Relaxed structures from a DFT study of SiCl4 adsorbed on bare Si0.5Ge0.5(100), with buckled dimers (p(2×2))

They can include metastable forms and reference structures, such as a clean host or a free molecule. Learned potentials proposed many of the starting structures, and made any amorphous part.

A slab (Cl4Ge28H16Si29), relaxed in r2SCAN+rVV10 with the first 32 atoms held:
77
Lattice="11.0667 0 0 0 11.0667 0 0 0 31" pbc="T T F"
H 3.598 0.842 5.015
H 9.121 0.841 5.006
H 4.704 1.916 5.021
H 10.257 1.954 5.036
H 0.807 3.582 5.037
H 6.372 3.599 5.017
H 1.93 4.685 5.029
H 7.483 4.721 5.046
H 9.133 6.326 5.044
H 3.584 6.371 5
H 4.724 7.489 5.036
H 10.237 7.505 5.044
H 0.831 9.102 5.049
H 6.342 9.119 5.042
H 1.928 10.234 5.017
H 7.467 10.225 5.018
Ge 2.767 0 5.959
Ge 8.3 0 5.959
Si 0 2.767 5.959
Ge 5.533 2.767 5.959
Ge 2.767 5.533 5.959
Si 8.3 5.533 5.959
Si 0 8.3 5.959
Si 5.533 8.3 5.959
Si 1.383 1.383 7.343
Ge 6.917 1.383 7.343
Si 4.15 4.15 7.343
Ge 9.683 4.15 7.343
Si 1.383 6.917 7.343
Si 6.917 6.917 7.343
Ge 4.15 9.683 7.343
Ge 9.683 9.683 7.343
Si 2.711 2.829 8.674
Si 0.043 5.526 8.701
Ge 5.544 5.516 8.724
Ge 2.771 8.251 8.739
Si 8.242 8.327 8.687
Si 5.538 11.064 8.719
Ge 0.008 0.031 8.764
Ge 8.348 2.715 8.786
Ge 4.098 1.41 9.986
Ge 9.647 6.919 9.972
Si 1.422 9.68 10.044
Si 1.35 4.146 10.139
Si 6.955 4.138 10.055
Si 9.73 1.378 10.238
Ge 4.18 6.897 10.229
Ge 6.886 9.686 10.175
Si 8.284 5.542 11.345
Ge 5.538 2.78 11.415
Ge 11.058 8.324 11.388
Si 2.77 11.051 11.355
Si 0.036 2.766 11.574
Ge 2.725 5.491 11.631
Si 5.537 8.303 11.638
Ge 8.34 11.053 11.653
Si 1.472 1.319 12.825
Si 7.018 6.869 12.835
Ge 9.609 4.2 12.871
Si 4.06 9.732 12.85
Ge 6.988 1.528 13.037
Ge 1.447 7.084 13.018
Si 9.629 9.504 12.984
Ge 4.055 3.981 13.051
Si 4.861 0.698 13.636
Si 0.63 10.355 13.601
Si 6.172 4.844 13.664
Si 10.386 6.302 13.66
Ge 3.106 2.163 14.517
Ge 8.646 7.809 14.476
Ge 2.387 8.889 14.496
Ge 7.903 3.324 14.557
Cl 2.322 5.459 16.337
Cl 5.357 6.79 16.289
Si 4.087 5.578 17.315
Cl 4.919 3.744 17.458
Cl 3.787 6.347 19.156

A slab (Cl4Ge28H16Si29), relaxed in r2SCAN+rVV10 with the first 32 atoms held:
77
Lattice="11.0667 0 0 0 11.0667 0 0 0 31" pbc="T T F"
H 3.598 0.842 5.015
H 9.121 0.841 5.006
H 4.704 1.916 5.021
H 10.257 1.954 5.036
H 0.807 3.582 5.037
H 6.372 3.599 5.017
H 1.93 4.685 5.029
H 7.483 4.721 5.046
H 9.133 6.326 5.044
H 3.584 6.371 5
H 4.724 7.489 5.036
H 10.237 7.505 5.044
H 0.831 9.102 5.049
H 6.342 9.119 5.042
H 1.928 10.234 5.017
H 7.467 10.225 5.018
Ge 2.767 0 5.959
Ge 8.3 0 5.959
Si 0 2.767 5.959
Ge 5.533 2.767 5.959
Ge 2.767 5.533 5.959
Si 8.3 5.533 5.959
Si 0 8.3 5.959
Si 5.533 8.3 5.959
Si 1.383 1.383 7.343
Ge 6.917 1.383 7.343
Si 4.15 4.15 7.343
Ge 9.683 4.15 7.343
Si 1.383 6.917 7.343
Si 6.917 6.917 7.343
Ge 4.15 9.683 7.343
Ge 9.683 9.683 7.343
Si 2.712 2.829 8.67
Si 0.042 5.525 8.702
Ge 5.546 5.515 8.724
Ge 2.772 8.253 8.741
Si 8.242 8.328 8.685
Si 5.539 11.063 8.719
Ge 0.007 0.03 8.763
Ge 8.349 2.714 8.789
Ge 4.098 1.412 9.982
Ge 9.642 6.919 9.971
Si 1.417 9.679 10.047
Si 1.352 4.143 10.135
Si 6.956 4.139 10.059
Si 9.732 1.374 10.241
Ge 4.186 6.898 10.228
Ge 6.891 9.688 10.176
Si 2.764 11.058 11.349
Ge 5.549 2.769 11.414
Si 8.278 5.549 11.351
Ge 11.056 8.317 11.39
Si 0.045 2.759 11.574
Ge 2.734 5.484 11.622
Si 5.54 8.309 11.638
Ge 8.348 11.046 11.661
Si 1.484 1.323 12.841
Si 4.056 9.745 12.831
Ge 9.62 4.201 12.856
Si 7.015 6.883 12.855
Ge 6.992 1.522 13.039
Ge 4.06 3.975 13.049
Ge 1.46 7.075 13.01
Si 9.641 9.498 12.994
Si 6.18 4.84 13.632
Si 10.4 6.295 13.648
Si 0.644 10.351 13.609
Si 4.869 0.692 13.668
Ge 3.111 2.178 14.544
Ge 7.905 3.338 14.529
Ge 8.668 7.798 14.488
Ge 2.405 8.879 14.483
Cl 5.741 9.843 16.236
Cl 8.778 0.11 16.367
Si 7.006 11.004 17.327
Cl 6.167 1.759 17.555
Cl 7.298 10.14 19.127

A slab (Cl4Ge28H16Si29), relaxed in r2SCAN+rVV10 with the first 32 atoms held:
77
Lattice="11.0667 0 0 0 11.0667 0 0 0 31" pbc="T T F"
H 3.598 0.842 5.015
H 9.121 0.841 5.006
H 4.704 1.916 5.021
H 10.257 1.954 5.036
H 0.807 3.582 5.037
H 6.372 3.599 5.017
H 1.93 4.685 5.029
H 7.483 4.721 5.046
H 9.133 6.326 5.044
H 3.584 6.371 5
H 4.724 7.489 5.036
H 10.237 7.505 5.044
H 0.831 9.102 5.049
H 6.342 9.119 5.042
H 1.928 10.234 5.017
H 7.467 10.225 5.018
Ge 2.767 0 5.959
Ge 8.3 0 5.959
Si 0 2.767 5.959
Ge 5.533 2.767 5.959
Ge 2.767 5.533 5.959
Si 8.3 5.533 5.959
Si 0 8.3 5.959
Si 5.533 8.3 5.959
Si 1.383 1.383 7.343
Ge 6.917 1.383 7.343
Si 4.15 4.15 7.343
Ge 9.683 4.15 7.343
Si 1.383 6.917 7.343
Si 6.917 6.917 7.343
Ge 4.15 9.683 7.343
Ge 9.683 9.683 7.343
Si 2.71 2.829 8.673
Si 0.041 5.526 8.703
Ge 5.545 5.517 8.723
Ge 2.77 8.252 8.739
Si 8.243 8.326 8.688
Si 5.54 11.063 8.717
Ge 0.008 0.029 8.765
Ge 8.35 2.712 8.786
Ge 4.101 1.412 9.981
Ge 9.648 6.921 9.979
Si 1.421 9.678 10.048
Si 1.348 4.145 10.137
Si 6.96 4.14 10.052
Si 9.73 1.374 10.241
Ge 4.182 6.899 10.227
Ge 6.888 9.687 10.177
Si 2.774 11.054 11.348
Ge 5.546 2.78 11.408
Si 8.284 5.54 11.351
Ge 11.057 8.327 11.401
Si 0.04 2.76 11.574
Ge 2.724 5.494 11.623
Si 5.536 8.307 11.638
Ge 8.342 11.048 11.661
Si 1.482 1.312 12.819
Si 7.009 6.871 12.84
Ge 9.614 4.191 12.871
Si 4.056 9.736 12.852
Ge 6.986 1.526 13.037
Ge 4.052 3.984 13.042
Ge 1.455 7.083 13.024
Si 9.632 9.502 12.998
Si 4.856 0.704 13.638
Si 6.174 4.835 13.634
Si 10.392 6.295 13.646
Si 0.631 10.359 13.632
Ge 3.103 2.177 14.511
Ge 7.893 3.328 14.541
Ge 8.651 7.789 14.476
Ge 2.401 8.881 14.515
Cl 10.878 1.203 16.229
Cl 7.839 10.966 16.441
Si 9.645 0.027 17.34
Cl 10.478 9.261 17.492
Cl 9.433 0.846 19.172

A slab (Cl4Ge28H16Si29), relaxed in r2SCAN+rVV10 with the first 32 atoms held:
77
Lattice="11.0667 0 0 0 11.0667 0 0 0 31" pbc="T T F"
H 3.598 0.842 5.015
H 9.121 0.841 5.006
H 4.704 1.916 5.021
H 10.257 1.954 5.036
H 0.807 3.582 5.037
H 6.372 3.599 5.017
H 1.93 4.685 5.029
H 7.483 4.721 5.046
H 9.133 6.326 5.044
H 3.584 6.371 5
H 4.724 7.489 5.036
H 10.237 7.505 5.044
H 0.831 9.102 5.049
H 6.342 9.119 5.042
H 1.928 10.234 5.017
H 7.467 10.225 5.018
Ge 2.767 0 5.959
Ge 8.3 0 5.959
Si 0 2.767 5.959
Ge 5.533 2.767 5.959
Ge 2.767 5.533 5.959
Si 8.3 5.533 5.959
Si 0 8.3 5.959
Si 5.533 8.3 5.959
Si 1.383 1.383 7.343
Ge 6.917 1.383 7.343
Si 4.15 4.15 7.343
Ge 9.683 4.15 7.343
Si 1.383 6.917 7.343
Si 6.917 6.917 7.343
Ge 4.15 9.683 7.343
Ge 9.683 9.683 7.343
Si 2.71 2.831 8.67
Si 0.041 5.526 8.703
Ge 5.544 5.515 8.722
Ge 2.772 8.252 8.743
Si 8.244 8.327 8.685
Si 5.539 11.062 8.718
Ge 0.01 0.028 8.765
Ge 8.35 2.714 8.789
Ge 4.092 1.407 9.978
Ge 9.642 6.918 9.973
Si 1.353 4.148 10.137
Si 6.951 4.136 10.054
Si 1.417 9.674 10.052
Si 9.736 1.376 10.24
Ge 4.186 6.897 10.23
Ge 6.892 9.685 10.174
Si 8.274 5.542 11.345
Ge 5.541 2.765 11.406
Ge 11.06 8.309 11.399
Si 2.765 11.056 11.354
Si 0.044 2.766 11.574
Ge 2.735 5.487 11.63
Si 5.547 8.302 11.638
Ge 8.354 11.043 11.654
Si 1.482 1.331 12.839
Ge 9.615 4.212 12.846
Si 4.071 9.742 12.834
Si 7.023 6.876 12.858
Ge 7.003 1.52 13.03
Ge 4.069 3.978 13.046
Ge 1.463 7.08 13.026
Si 9.64 9.497 12.995
Si 4.875 0.702 13.631
Si 6.196 4.829 13.64
Si 0.644 10.358 13.596
Si 10.406 6.295 13.678
Ge 3.126 2.174 14.526
Ge 7.923 3.322 14.528
Ge 8.66 7.807 14.504
Ge 2.407 8.901 14.483
Cl 0.198 4.273 16.292
Cl 3.208 5.657 16.331
Si 1.447 5.506 17.316
Cl 0.581 7.325 17.459
Cl 1.766 4.743 19.157

A slab (Cl4Ge28H16Si29), relaxed in r2SCAN+rVV10 with the first 32 atoms held:
77
Lattice="11.0667 0 0 0 11.0667 0 0 0 31" pbc="T T F"
H 3.598 0.842 5.015
H 9.121 0.841 5.006
H 4.704 1.916 5.021
H 10.257 1.954 5.036
H 0.807 3.582 5.037
H 6.372 3.599 5.017
H 1.93 4.685 5.029
H 7.483 4.721 5.046
H 9.133 6.326 5.044
H 3.584 6.371 5
H 4.724 7.489 5.036
H 10.237 7.505 5.044
H 0.831 9.102 5.049
H 6.342 9.119 5.042
H 1.928 10.234 5.017
H 7.467 10.225 5.018
Ge 2.767 0 5.959
Ge 8.3 0 5.959
Si 0 2.767 5.959
Ge 5.533 2.767 5.959
Ge 2.767 5.533 5.959
Si 8.3 5.533 5.959
Si 0 8.3 5.959
Si 5.533 8.3 5.959
Si 1.383 1.383 7.343
Ge 6.917 1.383 7.343
Si 4.15 4.15 7.343
Ge 9.683 4.15 7.343
Si 1.383 6.917 7.343
Si 6.917 6.917 7.343
Ge 4.15 9.683 7.343
Ge 9.683 9.683 7.343
Si 5.534 -0.001 8.723
Si 2.709 2.826 8.677
Si 0.05 5.516 8.702
Ge 5.543 5.52 8.722
Ge 2.766 8.261 8.741
Si 8.246 8.316 8.684
Ge 0.007 0.037 8.759
Ge 8.348 2.72 8.785
Ge 4.096 1.415 9.999
Ge 9.657 6.914 9.968
Si 1.418 9.698 10.046
Si 6.957 4.146 10.053
Si 9.736 1.386 10.233
Si 1.353 4.137 10.152
Ge 4.17 6.892 10.224
Ge 6.889 9.675 10.168
Si 8.319 5.513 11.34
Ge 5.556 2.783 11.412
Ge 0.026 8.301 11.355
Si 2.77 11.053 11.378
Ge 8.327 0 11.628
Si 0.033 2.758 11.597
Ge 2.724 5.496 11.639
Si 5.52 8.309 11.629
Si 6.966 6.815 12.792
Si 1.504 1.35 12.87
Ge 9.583 4.173 12.885
Si 9.737 9.592 12.9
Si 4.03 9.7 12.874
Ge 6.955 1.499 13.027
Ge 1.372 7.066 12.974
Ge 4.077 3.992 13.053
Si 0.737 10.362 13.646
Si 4.84 0.663 13.658
Si 6.211 4.777 13.694
Si 10.593 6.002 14.066
Ge 8.823 7.697 14.058
Ge 3.137 2.199 14.545
Ge 2.397 8.791 14.509
Ge 7.921 3.242 14.566
Cl 11.016 5.498 16.037
Cl 6.563 9.697 16.066
Si 8.054 8.282 16.204
Cl 7.257 6.641 17.128
Cl 9.547 9.058 17.357

A slab (Cl4Ge28H16Si29), relaxed in r2SCAN+rVV10 with the first 32 atoms held:
77
Lattice="11.0667 0 0 0 11.0667 0 0 0 31" pbc="T T F"
H 3.598 0.842 5.015
H 9.121 0.841 5.006
H 4.704 1.916 5.021
H 10.257 1.954 5.036
H 0.807 3.582 5.037
H 6.372 3.599 5.017
H 1.93 4.685 5.029
H 7.483 4.721 5.046
H 9.133 6.326 5.044
H 3.584 6.371 5
H 4.724 7.489 5.036
H 10.237 7.505 5.044
H 0.831 9.102 5.049
H 6.342 9.119 5.042
H 1.928 10.234 5.017
H 7.467 10.225 5.018
Ge 2.767 0 5.959
Ge 8.3 0 5.959
Si 0 2.767 5.959
Ge 5.533 2.767 5.959
Ge 2.767 5.533 5.959
Si 8.3 5.533 5.959
Si 0 8.3 5.959
Si 5.533 8.3 5.959
Si 1.383 1.383 7.343
Ge 6.917 1.383 7.343
Si 4.15 4.15 7.343
Ge 9.683 4.15 7.343
Si 1.383 6.917 7.343
Si 6.917 6.917 7.343
Ge 4.15 9.683 7.343
Ge 9.683 9.683 7.343
Si 5.535 -0.001 8.723
Si 2.71 2.826 8.677
Si 0.05 5.516 8.701
Ge 5.544 5.519 8.722
Ge 2.767 8.261 8.741
Si 8.247 8.316 8.684
Ge 0.007 0.037 8.758
Ge 8.348 2.719 8.785
Ge 4.098 1.416 9.999
Ge 9.658 6.913 9.966
Si 1.418 9.698 10.046
Si 6.957 4.146 10.053
Si 9.736 1.385 10.233
Si 1.353 4.136 10.152
Ge 4.17 6.891 10.224
Ge 6.889 9.674 10.167
Si 8.32 5.512 11.338
Ge 5.557 2.783 11.414
Ge 0.026 8.3 11.355
Si 2.771 11.053 11.377
Si 0.032 2.757 11.597
Ge 2.723 5.496 11.639
Si 5.521 8.308 11.628
Ge 8.328 11.065 11.628
Si 6.965 6.81 12.789
Si 1.504 1.347 12.868
Ge 9.584 4.173 12.884
Si 9.735 9.589 12.902
Si 4.032 9.701 12.873
Ge 6.957 1.497 13.028
Ge 1.371 7.065 12.974
Ge 4.074 3.991 13.056
Si 0.736 10.359 13.643
Si 4.841 0.664 13.657
Si 6.209 4.773 13.694
Si 10.593 6.001 14.067
Ge 8.819 7.692 14.058
Ge 3.135 2.196 14.545
Ge 2.398 8.791 14.507
Ge 7.922 3.242 14.565
Cl 11.02 5.495 16.036
Cl 6.535 9.671 16.059
Si 8.037 8.267 16.201
Cl 7.25 6.618 17.117
Cl 9.518 9.052 17.362

A slab (Cl4Ge28H16Si29), relaxed in r2SCAN+rVV10 with the first 32 atoms held:
77
Lattice="11.0667 0 0 0 11.0667 0 0 0 31" pbc="T T F"
H 3.598 0.842 5.015
H 9.121 0.841 5.006
H 4.704 1.916 5.021
H 10.257 1.954 5.036
H 0.807 3.582 5.037
H 6.372 3.599 5.017
H 1.93 4.685 5.029
H 7.483 4.721 5.046
H 9.133 6.326 5.044
H 3.584 6.371 5
H 4.724 7.489 5.036
H 10.237 7.505 5.044
H 0.831 9.102 5.049
H 6.342 9.119 5.042
H 1.928 10.234 5.017
H 7.467 10.225 5.018
Ge 2.767 0 5.959
Ge 8.3 0 5.959
Si 0 2.767 5.959
Ge 5.533 2.767 5.959
Ge 2.767 5.533 5.959
Si 8.3 5.533 5.959
Si 0 8.3 5.959
Si 5.533 8.3 5.959
Si 1.383 1.383 7.343
Ge 6.917 1.383 7.343
Si 4.15 4.15 7.343
Ge 9.683 4.15 7.343
Si 1.383 6.917 7.343
Si 6.917 6.917 7.343
Ge 4.15 9.683 7.343
Ge 9.683 9.683 7.343
Si 2.714 2.819 8.67
Si 0.037 5.529 8.707
Ge 5.543 5.524 8.718
Ge 2.77 8.258 8.738
Si 8.24 8.324 8.692
Si 5.547 11.052 8.717
Ge 0.006 0.032 8.763
Ge 8.344 2.724 8.787
Ge 4.108 1.4 9.975
Ge 9.64 6.922 9.99
Si 1.418 9.683 10.047
Si 1.351 4.135 10.129
Si 6.953 4.159 10.052
Si 9.719 1.371 10.235
Ge 4.186 6.908 10.223
Ge 6.892 9.679 10.193
Si 2.804 11.023 11.343
Ge 5.578 2.752 11.364
Si 8.279 5.541 11.375
Ge 0.001 8.324 11.398
Si 0.021 2.77 11.564
Ge 2.714 5.504 11.599
Si 5.531 8.299 11.663
Ge 8.342 11.06 11.672
Si 1.435 1.27 12.774
Ge 4.174 4.07 12.946
Ge 9.587 4.166 12.894
Si 7.04 6.904 12.889
Si 4.033 9.714 12.87
Ge 6.912 1.516 12.989
Ge 1.422 7.051 13.014
Si 9.656 9.517 12.998
Si 6.283 4.846 13.691
Si 10.37 6.266 13.672
Si 0.673 10.302 13.656
Si 5.063 0.408 14.043
Ge 3.285 2.093 14.083
Ge 8.681 7.832 14.507
Ge 2.414 8.803 14.516
Ge 7.905 3.232 14.56
Cl 5.503 10.937 16.003
Cl 1.118 4.178 16.082
Si 2.527 2.685 16.23
Cl 1.639 1.085 17.143
Cl 4.053 3.373 17.394
